Relaxed structures: P42/nmc ZrO2(100) on I-42d CuGaS2(110)

2 cells of ZrO2(100) on 1 of CuGaS2(110), with [011] along [1-11]; the film is strained by +4.3% and +0.6% in the plane and −2.1% along its normal. The learned potential PET-MAD placed the film on the substrate, for up to three pairs of terminations. DFT then relaxed up to 6 Å on each side of the interface, with the rest of the substrate held and the rest of the film rigid, and the same atoms of each slab alone.

The interface (12 Cu, 12 Ga, 44 O, 24 S and 22 Zr atoms), relaxed in r2SCAN+rVV10:
114
Lattice="6.4373 0 0 -2.0646 6.0972 0 0 0 53.76" pbc="T T F"
S 3.248 2.337 6.596
S -1.048 5.406 6.921
Ga 2.928 0.373 7.441
Cu 5.068 3.237 7.45
Cu 2.353 2.87 8.618
S 0.088 2.283 8.829
S 2.195 5.25 8.796
Ga 4.312 6.092 8.793
S 3.263 2.287 10.662
Ga -1.013 3.061 10.672
S -1.018 5.346 10.68
Cu 1.143 6.093 10.658
Cu 0 0 12.549
Ga 2.186 3.049 12.549
S 2.218 5.337 12.547
S 0.029 2.285 12.55
Ga 3.219 0 14.424
S 3.25 2.288 14.426
Cu -1.032 3.049 14.424
S -1.003 5.334 14.423
Ga 0 0 16.3
S 0.031 2.288 16.298
Cu 2.186 3.049 16.3
S 2.216 5.334 16.302
Cu 3.219 0 18.176
S 3.248 2.285 18.174
Ga -1.032 3.049 18.176
S -1.001 5.337 18.178
S 2.218 5.337 20.05
Cu 0 0 20.052
S 0.029 2.285 20.053
Ga 2.186 3.049 20.052
Ga 3.219 0 21.927
S 3.25 2.288 21.929
Cu -1.032 3.049 21.927
S -1.003 5.334 21.926
S 0.047 2.276 23.771
Cu 2.207 3.033 23.838
S 2.225 5.324 23.786
Ga -2.06 6.087 23.813
Cu 3.222 0.036 25.612
Ga 5.387 3.039 25.609
S -0.966 5.319 25.683
S 3.237 2.311 25.753
S 0.084 2.227 27.429
S 2.249 5.427 27.47
Ga 2.185 3.204 27.641
Cu -1.938 5.969 27.604
O 3.002 2.687 29.247
O -1.186 5.716 29.476
Zr 5.267 2.962 29.727
Zr 0.974 5.965 29.704
O 0.67 3.968 29.784
O 4.855 1.024 29.862
Zr 6.207 0.043 31.174
Zr 2.002 3.075 31.201
O 2.311 0.897 31.298
O 0.06 2.169 31.342
O 4.35 3.811 31.288
O 2.223 5.207 31.311
O -1.409 5.726 33.012
Zr 2.996 0.054 33.085
O 4.87 1.05 33.095
O 2.839 2.693 33.058
Zr 5.181 3.093 33.092
O 0.623 4.097 33.065
Zr 6.182 0.169 34.795
O 2.163 0.751 34.794
O 0.05 2.26 34.796
Zr 1.931 3.218 34.795
O 4.35 3.799 34.794
O 2.237 5.309 34.796
Zr 3.01 0.134 36.555
O 4.892 1.091 36.556
O 2.782 2.605 36.555
Zr 5.196 3.182 36.555
O 0.641 4.14 36.556
O -1.469 5.653 36.555
Zr 6.182 0.169 38.315
O 2.163 0.751 38.314
O 0.05 2.26 38.316
Zr 1.931 3.218 38.315
O 4.35 3.799 38.314
O 2.237 5.309 38.316
Zr 3.01 0.134 40.075
O 4.892 1.091 40.075
O 2.782 2.605 40.075
Zr 5.196 3.182 40.075
O 0.641 4.14 40.075
O -1.469 5.653 40.075
Zr 6.182 0.169 41.835
O 2.163 0.751 41.834
O 0.05 2.26 41.835
Zr 1.931 3.218 41.835
O 4.35 3.799 41.834
O 2.237 5.309 41.835
Zr 3.052 0.088 43.484
O 4.857 1.111 43.46
Zr 5.239 3.136 43.484
O 0.606 4.159 43.46
O 2.774 2.643 43.631
O -1.477 5.692 43.631
O 2.304 0.666 45.364
O 0.207 2.139 45.389
O 4.49 3.715 45.364
O 2.393 5.187 45.389
Zr 2.26 2.984 45.642
Zr -1.991 6.032 45.642
Zr -0.921 2.933 46.874
Zr 1.266 5.982 46.874
O 5.306 0.789 47.174
O 3.35 2.239 47.153
O 1.055 3.837 47.174
O -0.901 5.287 47.153

The strained slab of P42/nmc ZrO2(100) alone (44 O and 22 Zr atoms), relaxed in r2SCAN+rVV10:
66
Lattice="6.4373 0 0 -2.0646 6.0972 0 0 0 30.72" pbc="T T F"
O 5.272 0.828 6.525
O 3.301 2.264 6.536
O 1.018 3.873 6.526
O -0.944 5.322 6.536
Zr -0.951 2.98 6.806
Zr 1.23 6.033 6.806
Zr 2.226 3.014 8.053
Zr -2.024 6.063 8.053
O 2.263 0.699 8.315
O 0.167 2.175 8.303
O 4.45 3.747 8.31
O 2.353 5.224 8.3
O 2.805 2.642 10.039
O -1.449 5.686 10.039
Zr 3.064 0.068 10.169
O 4.878 1.093 10.193
Zr 5.248 3.118 10.168
O 0.628 4.142 10.193
Zr 6.206 0.156 11.829
O 2.187 0.738 11.828
O 0.074 2.247 11.83
Zr 1.955 3.205 11.829
O 4.373 3.786 11.828
O 2.26 5.295 11.83
Zr 3.033 0.12 13.589
O 4.916 1.078 13.589
O 2.805 2.591 13.589
Zr 5.22 3.169 13.589
O 0.665 4.126 13.589
O -1.446 5.64 13.589
Zr 6.206 0.156 15.349
O 2.187 0.738 15.348
O 0.074 2.247 15.35
Zr 1.955 3.205 15.349
O 4.373 3.786 15.348
O 2.26 5.295 15.35
Zr 3.033 0.12 17.109
O 4.916 1.078 17.109
O 2.805 2.591 17.109
Zr 5.22 3.169 17.109
O 0.665 4.126 17.109
O -1.446 5.64 17.109
Zr 6.206 0.156 18.869
O 2.187 0.738 18.868
O 0.074 2.247 18.869
Zr 1.955 3.205 18.869
O 4.373 3.786 18.868
O 2.26 5.295 18.869
Zr 3.076 0.074 20.518
O 4.88 1.097 20.494
Zr 5.262 3.123 20.518
O 0.629 4.146 20.494
O 2.798 2.63 20.665
O -1.453 5.678 20.665
O 2.328 0.653 22.398
O 0.23 2.125 22.423
O 4.514 3.701 22.398
O 2.417 5.174 22.423
Zr 2.284 2.97 22.676
Zr -1.967 6.019 22.676
Zr -0.897 2.92 23.908
Zr 1.289 5.968 23.908
O 5.33 0.775 24.208
O 3.374 2.225 24.187
O 1.079 3.824 24.208
O -0.877 5.274 24.187
